Relaxed structures from a DFT study of the reaction B-O-H* + HfCl4 → B-O-HfCl3* + HCl (next cycle's ligand exchange; following O-H* + BCl3 → O-BCl2* + HCl and then O-BCl2* + H2O → O-BCl(OH)* + HCl and then O-BCl(OH)* + H2O → O-B(OH)2* + HCl; the grafted B is bonded to one O of the surface) on α-cristobalite SiO2(101) with 4.9 single silanols per nm²

They can include metastable forms and reference structures, such as a clean host or a free molecule. Learned potentials proposed many of the starting structures, and made any amorphous part.

A slab (BCl4H17HfO66Si32), relaxed in r2SCAN+rVV10 with the first 40 atoms held:
121
Lattice="12.8567 0 0 -2.0524 12.6918 0 0 0 25" pbc="T T F"
H 7.08 2.814 6
H 3.353 5.987 6
H -0.375 9.16 6
H 8.755 12.333 6
H 1.73 0.184 6.474
H 10.859 3.357 6.474
H 7.132 6.53 6.474
H 3.405 9.703 6.474
O 5.86 1.102 7.332
O 2.133 4.275 7.332
O 11.262 7.448 7.332
O 7.535 10.621 7.332
Si 6.589 2.542 7.355
Si 2.862 5.715 7.355
Si -0.866 8.888 7.355
Si 8.264 12.061 7.355
Si 2.254 0.294 7.843
O 9.266 0.518 7.774
Si 11.383 3.467 7.843
O 5.539 3.691 7.774
Si 7.656 6.64 7.843
O 1.812 6.864 7.774
Si 3.929 9.813 7.843
O 10.942 10.037 7.774
O 0 2.816 7.898
O 9.129 5.989 7.898
O 5.402 9.162 7.898
O 1.675 12.335 7.898
Si 5.232 0.017 8.345
O 2.383 1.84 8.29
Si 1.505 3.19 8.345
O 11.512 5.013 8.29
Si 10.634 6.363 8.345
O 7.785 8.186 8.29
Si 6.907 9.536 8.345
O 4.058 11.358 8.29
O 7.806 2.577 8.414
O 4.078 5.75 8.414
O 0.351 8.923 8.414
O 9.48 12.096 8.414
Si 9.1 1.719 8.842
Si 5.382 4.895 8.845
O 10.407 2.668 8.865
O 6.679 5.854 8.863
Si 1.647 8.065 8.851
O 2.954 9.017 8.867
Si 10.779 11.237 8.853
O -0.773 12.192 8.864
O 5.262 0.638 9.834
O 1.564 3.802 9.846
O 10.666 7.002 9.826
O 6.917 10.166 9.834
O 8.838 1.126 10.315
O 5.223 4.312 10.341
O 1.424 7.499 10.348
O 10.594 10.65 10.346
O 0.098 2.11 11.18
O 9.261 5.308 11.239
Si 4.647 0.352 11.291
Si 0.901 3.505 11.29
Si 10.038 6.727 11.284
O 5.519 8.496 11.29
Si 6.299 9.915 11.301
O 1.854 11.604 11.273
O 3.586 1.521 11.646
O -0.094 4.714 11.668
O 9.021 7.921 11.661
O 5.286 11.11 11.691
Si 9.433 1.308 11.805
O 10.883 0.615 11.874
Si 5.745 4.509 11.859
Si 1.959 7.627 11.867
Si -1.753 10.846 11.873
O 3.439 7.004 11.994
O 7.207 3.882 12.098
O -0.273 10.22 12.06
O 9.605 2.867 12.179
Si 12.379 1.066 12.283
O 5.84 6.067 12.268
O 2.087 9.175 12.335
O -1.642 12.408 12.259
O 5.815 0.423 12.402
Si 8.764 4.235 12.355
O 11.219 6.724 12.389
Si 4.955 7.414 12.357
O 7.483 9.927 12.401
Si 1.265 10.565 12.365
O 2.043 3.439 12.454
Si 3.435 2.692 12.743
O 8.427 0.57 12.828
O 4.678 3.715 12.784
Si -0.336 5.854 12.793
O 0.956 6.83 12.848
Si 8.799 9.069 12.783
O 10.083 10.051 12.84
Si 5.093 12.284 12.795
O 12.423 1.84 13.7
O 8.982 4.856 13.838
O 1.469 11.262 13.813
O 4.985 8.046 13.858
H 9.874 4.792 14.205
O -0.706 5.208 14.231
O 8.446 8.419 14.228
O 3.481 2.012 14.261
H 5.827 8.018 14.325
O 4.782 11.7 14.273
H -0.123 1.344 14.473
H 8.958 7.667 14.535
H -0.159 4.501 14.596
H 4.341 2.254 14.676
H 5.406 11.101 14.687
H 2.936 9.321 14.795
B 2.09 11.087 15.001
O 2.73 9.991 15.456
Cl -0.963 12.5 15.463
O 2.028 12.174 15.895
Cl 1.381 3.226 16.346
Hf 2.736 1.299 16.356
H 2.682 12.075 16.599
Cl 4.94 2.276 16.732
Cl 2.528 0.63 18.569

A slab (BH17O66Si32), relaxed in r2SCAN+rVV10 with the first 40 atoms held:
116
Lattice="12.8567 0 0 -2.0524 12.6918 0 0 0 25" pbc="T T F"
H 7.08 2.814 6
H 3.353 5.987 6
H -0.375 9.16 6
H 8.755 12.333 6
H 1.73 0.184 6.474
H 10.859 3.357 6.474
H 7.132 6.53 6.474
H 3.405 9.703 6.474
O 5.86 1.102 7.332
O 2.133 4.275 7.332
O 11.262 7.448 7.332
O 7.535 10.621 7.332
Si 6.589 2.542 7.355
Si 2.862 5.715 7.355
Si -0.866 8.888 7.355
Si 8.264 12.061 7.355
Si 2.254 0.294 7.843
O 9.266 0.518 7.774
Si 11.383 3.467 7.843
O 5.539 3.691 7.774
Si 7.656 6.64 7.843
O 1.812 6.864 7.774
Si 3.929 9.813 7.843
O 10.942 10.037 7.774
O 0 2.816 7.898
O 9.129 5.989 7.898
O 5.402 9.162 7.898
O 1.675 12.335 7.898
Si 5.232 0.017 8.345
O 2.383 1.84 8.29
Si 1.505 3.19 8.345
O 11.512 5.013 8.29
Si 10.634 6.363 8.345
O 7.785 8.186 8.29
Si 6.907 9.536 8.345
O 4.058 11.358 8.29
O 7.806 2.577 8.414
O 4.078 5.75 8.414
O 0.351 8.923 8.414
O 9.48 12.096 8.414
Si 10.774 11.236 8.847
Si 9.105 1.718 8.853
O 10.409 2.672 8.865
Si 5.381 4.895 8.851
O 6.682 5.85 8.862
Si 1.651 8.066 8.855
O 2.953 9.022 8.863
O -0.776 12.189 8.868
O 5.234 0.64 9.84
O 1.519 3.794 9.841
O 10.673 7.009 9.821
O 6.956 10.191 9.814
O 8.902 1.146 10.35
O 10.522 10.642 10.326
O 5.211 4.335 10.354
O 1.471 7.505 10.36
O 9.29 5.283 11.221
O 5.491 8.511 11.186
Si 6.283 9.921 11.246
Si 4.598 0.413 11.307
O 0.093 2.159 11.346
Si 0.895 3.568 11.309
Si 10.02 6.727 11.262
O 1.725 11.706 11.29
O -0.119 4.784 11.635
O 8.961 7.896 11.606
O 5.261 11.118 11.589
O 3.614 1.635 11.688
Si 11.048 10.795 11.845
Si 9.41 1.317 11.878
Si 5.716 4.562 11.878
Si 1.957 7.715 11.893
O -0.336 10.153 11.969
O 10.879 0.674 12.062
O 7.186 3.94 12.108
O 3.435 7.113 12.123
O 9.542 2.874 12.289
O 5.836 6.13 12.252
Si 4.982 7.494 12.347
O 2.056 9.278 12.292
O -1.665 12.351 12.26
O 5.776 0.382 12.417
Si 12.418 1.041 12.387
O 2.069 3.606 12.413
Si 8.738 4.271 12.369
O 11.18 6.776 12.389
O 7.439 9.915 12.378
Si 1.161 10.621 12.35
Si 8.741 9.029 12.743
O 8.368 0.534 12.837
Si 3.418 2.796 12.814
O 4.67 3.811 12.839
Si -0.353 5.925 12.76
O 0.92 6.917 12.845
O 10.027 10.008 12.825
Si 5.052 12.221 12.754
O 8.96 4.979 13.822
O 5.207 8.226 13.792
O 1.219 11.268 13.809
O -0.203 1.65 13.882
H 9.859 4.929 14.175
O -0.713 5.24 14.194
H 6.102 8.159 14.153
O 8.378 8.318 14.163
H 4.99 10.498 14.173
O 4.815 11.45 14.176
O 3.307 2.207 14.308
H 8.72 7.428 14.309
H 2.637 1.546 14.521
H -0.185 4.489 14.477
H 0.021 1.01 14.564
B 1.341 11.92 14.994
H 3.282 11.717 15.227
O 0.201 12.539 15.491
O 2.485 12.006 15.703
H 2.454 0.226 16.354

A slab (BCl3H16HfO66Si32), relaxed in r2SCAN+rVV10 with the first 40 atoms held:
119
Lattice="12.8567 0 0 -2.0524 12.6918 0 0 0 25" pbc="T T F"
H 7.08 2.814 6
H 3.353 5.987 6
H -0.375 9.16 6
H 8.755 12.333 6
H 1.73 0.184 6.474
H 10.859 3.357 6.474
H 7.132 6.53 6.474
H 3.405 9.703 6.474
O 5.86 1.102 7.332
O 2.133 4.275 7.332
O 11.262 7.448 7.332
O 7.535 10.621 7.332
Si 6.589 2.542 7.355
Si 2.862 5.715 7.355
Si -0.866 8.888 7.355
Si 8.264 12.061 7.355
Si 2.254 0.294 7.843
O 9.266 0.518 7.774
Si 11.383 3.467 7.843
O 5.539 3.691 7.774
Si 7.656 6.64 7.843
O 1.812 6.864 7.774
Si 3.929 9.813 7.843
O 10.942 10.037 7.774
O 0 2.816 7.898
O 9.129 5.989 7.898
O 5.402 9.162 7.898
O 1.675 12.335 7.898
Si 5.232 0.017 8.345
O 2.383 1.84 8.29
Si 1.505 3.19 8.345
O 11.512 5.013 8.29
Si 10.634 6.363 8.345
O 7.785 8.186 8.29
Si 6.907 9.536 8.345
O 4.058 11.358 8.29
O 7.806 2.577 8.414
O 4.078 5.75 8.414
O 0.351 8.923 8.414
O 9.48 12.096 8.414
Si 9.109 1.721 8.849
Si 1.649 8.065 8.844
Si 10.775 11.236 8.848
O 10.407 2.679 8.862
Si 5.378 4.892 8.857
O 6.678 5.851 8.863
O 2.954 9.018 8.866
O -0.775 12.187 8.865
O 5.262 0.649 9.832
O 1.52 3.825 9.831
O 10.674 7.013 9.817
O 6.914 10.149 9.84
O 8.947 1.138 10.343
O 1.444 7.466 10.327
O 10.533 10.64 10.326
O 5.197 4.34 10.367
O 9.183 5.353 11.196
Si 9.985 6.757 11.246
O 1.761 11.674 11.226
Si 4.608 0.395 11.285
O 0.13 2.143 11.277
Si 0.891 3.571 11.296
Si 6.29 9.949 11.308
O 5.494 8.53 11.354
O 3.597 1.598 11.646
O 8.974 7.97 11.573
O -0.133 4.769 11.659
O 5.297 11.167 11.656
Si 11.074 10.821 11.84
Si 9.457 1.378 11.863
Si 5.684 4.511 11.906
Si 1.922 7.681 11.853
O -0.313 10.165 11.963
O 10.912 0.737 12.117
O 7.165 3.919 12.123
O 3.392 7.048 12.079
O 9.577 2.95 12.206
O 2.087 9.245 12.214
O -1.627 12.379 12.217
Si 8.714 4.304 12.347
O 5.777 6.081 12.32
Si 1.203 10.592 12.291
O 5.761 0.387 12.419
Si 12.467 1.074 12.388
O 2.067 3.595 12.405
O 11.128 6.742 12.387
Si 4.913 7.431 12.38
O 7.461 9.952 12.423
O 8.387 0.644 12.821
Si 3.374 2.723 12.798
Si -0.388 5.924 12.768
O 0.867 6.941 12.815
Si 8.777 9.064 12.753
O 10.059 10.046 12.833
Si 5.085 12.316 12.788
O 4.659 3.707 12.855
O 8.945 4.988 13.807
O 1.315 11.268 13.752
O -0.173 1.675 13.876
O 5.036 8.104 13.911
H 0.732 1.682 14.215
O 3.007 2.052 14.225
H 9.831 4.9 14.183
O -0.732 5.302 14.227
O 8.435 8.324 14.153
H 5.939 8.385 14.152
H 8.784 7.439 14.308
O 4.852 11.684 14.256
H 3.529 1.339 14.62
H -0.064 4.789 14.688
H 5.581 11.299 14.754
B 2.059 11.12 14.886
O 2.662 9.932 15.194
Cl 2.956 6.394 15.36
O 2.11 12.23 15.681
Hf 3.786 8.549 15.856
Cl 5.968 9.422 16.337
H 2.665 12.122 16.458
Cl 3.122 8.577 18.089

A slab (BCl3H16HfO66Si32), relaxed in r2SCAN+rVV10 with the first 40 atoms held:
119
Lattice="12.8567 0 0 -2.0524 12.6918 0 0 0 25" pbc="T T F"
H 7.08 2.814 6
H 3.353 5.987 6
H -0.375 9.16 6
H 8.755 12.333 6
H 1.73 0.184 6.474
H 10.859 3.357 6.474
H 7.132 6.53 6.474
H 3.405 9.703 6.474
O 5.86 1.102 7.332
O 2.133 4.275 7.332
O 11.262 7.448 7.332
O 7.535 10.621 7.332
Si 6.589 2.542 7.355
Si 2.862 5.715 7.355
Si -0.866 8.888 7.355
Si 8.264 12.061 7.355
Si 2.254 0.294 7.843
O 9.266 0.518 7.774
Si 11.383 3.467 7.843
O 5.539 3.691 7.774
Si 7.656 6.64 7.843
O 1.812 6.864 7.774
Si 3.929 9.813 7.843
O 10.942 10.037 7.774
O 0 2.816 7.898
O 9.129 5.989 7.898
O 5.402 9.162 7.898
O 1.675 12.335 7.898
Si 5.232 0.017 8.345
O 2.383 1.84 8.29
Si 1.505 3.19 8.345
O 11.512 5.013 8.29
Si 10.634 6.363 8.345
O 7.785 8.186 8.29
Si 6.907 9.536 8.345
O 4.058 11.358 8.29
O 7.806 2.577 8.414
O 4.078 5.75 8.414
O 0.351 8.923 8.414
O 9.48 12.096 8.414
Si 9.111 1.724 8.847
Si 10.774 11.237 8.849
O 10.409 2.68 8.863
Si 5.377 4.893 8.858
O 6.679 5.848 8.862
Si 1.647 8.064 8.85
O 2.952 9.018 8.866
O -0.772 12.184 8.867
O 5.244 0.617 9.847
O 1.546 3.834 9.821
O 10.672 7.015 9.817
O 6.929 10.147 9.84
O 1.422 7.489 10.343
O 10.518 10.661 10.334
O 8.957 1.158 10.351
O 5.192 4.333 10.362
O 0.181 2.099 11.224
O 9.213 5.334 11.196
Si 4.604 0.377 11.308
Si 0.909 3.546 11.271
Si 10.006 6.744 11.256
O 5.486 8.499 11.302
Si 6.294 9.9 11.298
O 1.788 11.638 11.322
O -0.153 4.713 11.618
O 8.986 7.943 11.605
O 5.3 11.131 11.643
O 3.598 1.578 11.669
Si 9.478 1.391 11.868
Si 5.687 4.515 11.898
Si 1.924 7.635 11.872
O -0.339 10.145 11.948
Si 11.052 10.817 11.851
O 3.403 7.023 12.035
O 10.939 0.765 12.117
O 7.169 3.909 12.095
O 9.575 2.952 12.254
O 5.792 6.077 12.312
O 2.042 9.192 12.314
Si 1.164 10.546 12.34
O -1.625 12.366 12.265
O 5.791 0.392 12.418
Si 12.5 1.083 12.375
O 2.071 3.59 12.391
Si 8.706 4.309 12.351
O 11.17 6.731 12.378
Si 4.92 7.432 12.392
O 7.449 9.916 12.429
Si 5.112 12.312 12.722
O 8.419 0.612 12.807
Si 3.377 2.725 12.807
O 4.664 3.706 12.847
Si -0.385 5.847 12.753
O 0.899 6.834 12.83
Si 8.77 9.039 12.78
O 10.037 10.045 12.841
O -0.119 1.769 13.83
O 8.906 5.029 13.8
O 1.19 11.163 13.836
O 4.95 8.106 13.873
H 0.783 1.728 14.182
O 3.008 2.068 14.232
H 9.774 4.921 14.212
O -0.741 5.15 14.176
O 8.469 8.307 14.192
O 4.914 11.619 14.212
H 8.73 7.383 14.287
H -0.354 4.289 14.366
H 5.767 8.08 14.384
H 5.555 10.93 14.46
H 3.584 1.387 14.641
B 2.055 11.435 14.835
H 2.901 9.567 15.187
O 2.421 12.652 15.274
O 2.743 10.44 15.563
Cl 7.314 1.469 16.152
Hf 4.096 12.153 16.355
Cl 5.711 10.409 16.733
Cl 3.188 12.28 18.483

A slab (BCl3H16HfO66Si32), relaxed in r2SCAN+rVV10 with the first 40 atoms held:
119
Lattice="12.8567 0 0 -2.0524 12.6918 0 0 0 25" pbc="T T F"
H 7.08 2.814 6
H 3.353 5.987 6
H -0.375 9.16 6
H 8.755 12.333 6
H 1.73 0.184 6.474
H 10.859 3.357 6.474
H 7.132 6.53 6.474
H 3.405 9.703 6.474
O 5.86 1.102 7.332
O 2.133 4.275 7.332
O 11.262 7.448 7.332
O 7.535 10.621 7.332
Si 6.589 2.542 7.355
Si 2.862 5.715 7.355
Si -0.866 8.888 7.355
Si 8.264 12.061 7.355
Si 2.254 0.294 7.843
O 9.266 0.518 7.774
Si 11.383 3.467 7.843
O 5.539 3.691 7.774
Si 7.656 6.64 7.843
O 1.812 6.864 7.774
Si 3.929 9.813 7.843
O 10.942 10.037 7.774
O 0 2.816 7.898
O 9.129 5.989 7.898
O 5.402 9.162 7.898
O 1.675 12.335 7.898
Si 5.232 0.017 8.345
O 2.383 1.84 8.29
Si 1.505 3.19 8.345
O 11.512 5.013 8.29
Si 10.634 6.363 8.345
O 7.785 8.186 8.29
Si 6.907 9.536 8.345
O 4.058 11.358 8.29
O 7.806 2.577 8.414
O 4.078 5.75 8.414
O 0.351 8.923 8.414
O 9.48 12.096 8.414
Si 9.109 1.72 8.847
Si 1.649 8.064 8.847
Si 10.777 11.239 8.847
O 10.406 2.68 8.861
Si 5.376 4.891 8.855
O 6.677 5.85 8.865
O 2.954 9.018 8.867
O -0.773 12.189 8.865
O 5.261 0.647 9.833
O 1.544 3.839 9.821
O 10.642 7.006 9.826
O 6.916 10.158 9.836
O 8.954 1.117 10.333
O 1.451 7.465 10.334
O 10.551 10.662 10.337
O 5.177 4.325 10.356
O 0.126 2.156 11.227
O 1.783 11.667 11.248
Si 4.616 0.396 11.289
Si 0.897 3.579 11.272
O 9.182 5.378 11.274
Si 9.994 6.773 11.284
O 5.508 8.527 11.339
Si 6.291 9.954 11.302
O 3.596 1.592 11.647
O -0.13 4.773 11.622
O 9 7.999 11.635
O 5.287 11.162 11.655
Si 9.468 1.376 11.848
Si 11.095 10.867 11.846
Si 5.686 4.489 11.886
Si 1.927 7.666 11.864
O -0.304 10.191 11.991
O 10.928 0.743 12.111
O 7.158 3.87 12.074
O 3.406 7.047 12.085
O 9.585 2.948 12.166
O 2.083 9.23 12.229
O -1.592 12.425 12.219
O 5.794 6.063 12.283
Si 1.221 10.589 12.314
O 5.776 0.405 12.417
Si 12.479 1.108 12.362
O 2.059 3.589 12.395
Si 8.692 4.28 12.368
O 11.17 6.766 12.389
Si 4.936 7.413 12.354
O 7.461 9.971 12.416
O 8.408 0.634 12.812
Si 3.369 2.724 12.791
O 4.653 3.708 12.85
Si -0.377 5.899 12.764
O 0.89 6.906 12.829
Si 8.801 9.123 12.776
O 10.06 10.133 12.848
Si 5.094 12.323 12.78
O -0.15 1.763 13.833
O 1.354 11.254 13.779
O 8.813 4.852 13.872
O 5.102 8.081 13.89
H 6.021 8.338 14.094
H 0.753 1.725 14.179
O 2.994 2.056 14.219
H 9.686 5.068 14.218
O -0.717 5.21 14.191
O 8.544 8.344 14.173
O 4.863 11.7 14.254
H -0.31 4.364 14.401
H 3.526 1.357 14.621
H 5.604 11.332 14.749
B 2.104 11.099 14.908
H 8.436 8.834 14.992
O 2.742 9.92 15.189
Cl 3.024 6.451 15.428
O 2.129 12.187 15.732
Hf 3.924 8.58 15.826
Cl 6.159 9.481 16.215
H 2.685 12.071 16.506
Cl 3.42 8.688 18.1

A slab (BCl3H16HfO66Si32), relaxed in r2SCAN+rVV10 with the first 40 atoms held:
119
Lattice="12.8567 0 0 -2.0524 12.6918 0 0 0 25" pbc="T T F"
H 7.08 2.814 6
H 3.353 5.987 6
H -0.375 9.16 6
H 8.755 12.333 6
H 1.73 0.184 6.474
H 10.859 3.357 6.474
H 7.132 6.53 6.474
H 3.405 9.703 6.474
O 5.86 1.102 7.332
O 2.133 4.275 7.332
O 11.262 7.448 7.332
O 7.535 10.621 7.332
Si 6.589 2.542 7.355
Si 2.862 5.715 7.355
Si -0.866 8.888 7.355
Si 8.264 12.061 7.355
Si 2.254 0.294 7.843
O 9.266 0.518 7.774
Si 11.383 3.467 7.843
O 5.539 3.691 7.774
Si 7.656 6.64 7.843
O 1.812 6.864 7.774
Si 3.929 9.813 7.843
O 10.942 10.037 7.774
O 0 2.816 7.898
O 9.129 5.989 7.898
O 5.402 9.162 7.898
O 1.675 12.335 7.898
Si 5.232 0.017 8.345
O 2.383 1.84 8.29
Si 1.505 3.19 8.345
O 11.512 5.013 8.29
Si 10.634 6.363 8.345
O 7.785 8.186 8.29
Si 6.907 9.536 8.345
O 4.058 11.358 8.29
O 7.806 2.577 8.414
O 4.078 5.75 8.414
O 0.351 8.923 8.414
O 9.48 12.096 8.414
Si 9.111 1.723 8.847
Si 1.648 8.064 8.849
Si 10.775 11.237 8.848
O 10.409 2.679 8.863
Si 5.377 4.892 8.858
O 6.679 5.849 8.862
O 2.952 9.02 8.866
O -0.772 12.185 8.866
O 5.242 0.619 9.845
O 1.541 3.837 9.821
O 10.666 7.014 9.819
O 6.929 10.157 9.835
O 8.957 1.147 10.346
O 1.434 7.486 10.341
O 10.525 10.654 10.33
O 5.195 4.329 10.361
O 0.184 2.115 11.24
O 9.22 5.34 11.219
Si 4.612 0.393 11.312
Si 0.912 3.56 11.277
Si 10.01 6.751 11.265
O 5.502 8.503 11.299
Si 6.298 9.91 11.294
O 1.792 11.658 11.344
O -0.143 4.732 11.63
O 8.992 7.951 11.62
O 5.294 11.131 11.644
O 3.608 1.596 11.669
Si 11.068 10.818 11.843
Si 9.49 1.379 11.859
Si 5.7 4.513 11.893
Si 1.945 7.644 11.866
O -0.324 10.142 11.945
O 3.422 7.029 12.036
O 10.951 0.75 12.101
O 7.178 3.899 12.087
O 9.588 2.941 12.238
O -1.603 12.37 12.242
O 5.813 6.077 12.297
O 2.066 9.204 12.294
Si 1.176 10.548 12.345
O 5.806 0.414 12.412
Si 12.508 1.078 12.373
O 2.081 3.611 12.39
Si 8.716 4.295 12.357
O 11.18 6.749 12.381
Si 4.943 7.432 12.388
O 7.459 9.94 12.419
Si 5.117 12.317 12.72
O 8.437 0.599 12.807
Si 3.384 2.742 12.808
Si -0.371 5.874 12.758
O 0.917 6.854 12.83
Si 8.775 9.063 12.78
O 10.052 10.055 12.84
O 4.674 3.719 12.851
O -0.123 1.731 13.842
O 8.912 4.981 13.818
O 4.992 8.098 13.872
O 1.194 11.131 13.855
H 0.78 1.703 14.192
O 3.011 2.086 14.232
H 9.775 4.859 14.234
O -0.731 5.204 14.194
O 8.442 8.361 14.201
O 4.905 11.629 14.212
H 8.816 7.493 14.385
H 5.822 8.065 14.362
H -0.252 4.415 14.466
H 5.544 10.941 14.467
H 3.585 1.4 14.634
B 2.053 11.444 14.847
O 2.416 12.677 15.245
H 2.89 9.59 15.274
O 2.741 10.479 15.613
Cl 7.294 1.545 16.064
Hf 4.095 12.226 16.34
Cl 5.714 10.505 16.777
Cl 3.187 12.428 18.464

A slab (BCl3H16HfO66Si32), relaxed in r2SCAN+rVV10 with the first 40 atoms held:
119
Lattice="12.8567 0 0 -2.0524 12.6918 0 0 0 25" pbc="T T F"
H 7.08 2.814 6
H 3.353 5.987 6
H -0.375 9.16 6
H 8.755 12.333 6
H 1.73 0.184 6.474
H 10.859 3.357 6.474
H 7.132 6.53 6.474
H 3.405 9.703 6.474
O 5.86 1.102 7.332
O 2.133 4.275 7.332
O 11.262 7.448 7.332
O 7.535 10.621 7.332
Si 6.589 2.542 7.355
Si 2.862 5.715 7.355
Si -0.866 8.888 7.355
Si 8.264 12.061 7.355
Si 2.254 0.294 7.843
O 9.266 0.518 7.774
Si 11.383 3.467 7.843
O 5.539 3.691 7.774
Si 7.656 6.64 7.843
O 1.812 6.864 7.774
Si 3.929 9.813 7.843
O 10.942 10.037 7.774
O 0 2.816 7.898
O 9.129 5.989 7.898
O 5.402 9.162 7.898
O 1.675 12.335 7.898
Si 5.232 0.017 8.345
O 2.383 1.84 8.29
Si 1.505 3.19 8.345
O 11.512 5.013 8.29
Si 10.634 6.363 8.345
O 7.785 8.186 8.29
Si 6.907 9.536 8.345
O 4.058 11.358 8.29
O 7.806 2.577 8.414
O 4.078 5.75 8.414
O 0.351 8.923 8.414
O 9.48 12.096 8.414
Si 9.101 1.717 8.852
O 10.408 2.669 8.865
Si 5.38 4.894 8.853
O 6.681 5.848 8.864
Si 1.652 8.069 8.858
O 2.955 9.021 8.863
Si 10.775 11.238 8.851
O -0.773 12.188 8.865
O 5.324 0.646 9.818
O 10.664 6.992 9.829
O 6.92 10.185 9.82
O 1.51 3.78 9.856
O 8.859 1.139 10.336
O 10.54 10.671 10.344
O 5.192 4.332 10.358
O 1.47 7.546 10.378
Si 4.628 0.373 11.233
O 9.233 5.298 11.236
O 5.514 8.484 11.231
O 1.751 11.671 11.18
O 0.052 2.139 11.322
Si 0.86 3.537 11.315
Si 10.005 6.721 11.274
Si 6.271 9.918 11.269
O 3.6 1.6 11.488
O 8.976 7.917 11.617
O 5.23 11.096 11.637
O -0.093 4.78 11.689
Si 9.363 1.311 11.864
Si 5.686 4.528 11.89
Si 1.945 7.751 11.917
Si 11.035 10.85 11.873
O 10.821 0.642 12.015
O -0.338 10.227 12.023
O 7.154 3.914 12.119
O 3.417 7.143 12.147
O 9.523 2.871 12.254
O 5.768 6.082 12.307
O 2.041 9.315 12.341
Si 1.177 10.671 12.319
O -1.693 12.404 12.299
O 5.729 0.375 12.408
Si 12.327 1.065 12.401
O 2.036 3.484 12.444
Si 8.71 4.258 12.374
O 11.163 6.736 12.401
Si 4.971 7.484 12.392
O 7.446 9.936 12.376
Si 3.412 2.682 12.664
O 8.311 0.561 12.831
O 4.63 3.711 12.818
Si -0.35 5.935 12.803
Si 8.745 9.051 12.752
O 10.029 10.032 12.838
Si 5.016 12.222 12.791
O 0.905 6.95 12.855
O 1.271 11.557 13.695
H 3.262 0.771 13.785
O 8.926 4.941 13.835
O 5.19 8.198 13.839
O 12.314 1.68 13.891
O 3.289 1.723 14.023
H 9.79 4.811 14.247
H 6.093 8.184 14.188
O 8.373 8.346 14.171
O 4.781 11.533 14.234
O -0.682 5.302 14.258
H 4.799 10.57 14.283
H 0.247 1.937 14.381
H 8.757 7.483 14.359
H -0.012 4.8 14.731
B 1.565 11.379 15.038
O 1.895 10.136 15.465
O 1.48 12.469 15.849
Cl 5.567 2.695 16.002
Cl 1.538 3.011 16.101
Hf 3.512 1.657 16.301
H 2.086 10.106 16.406
Cl 3.437 1.453 18.621
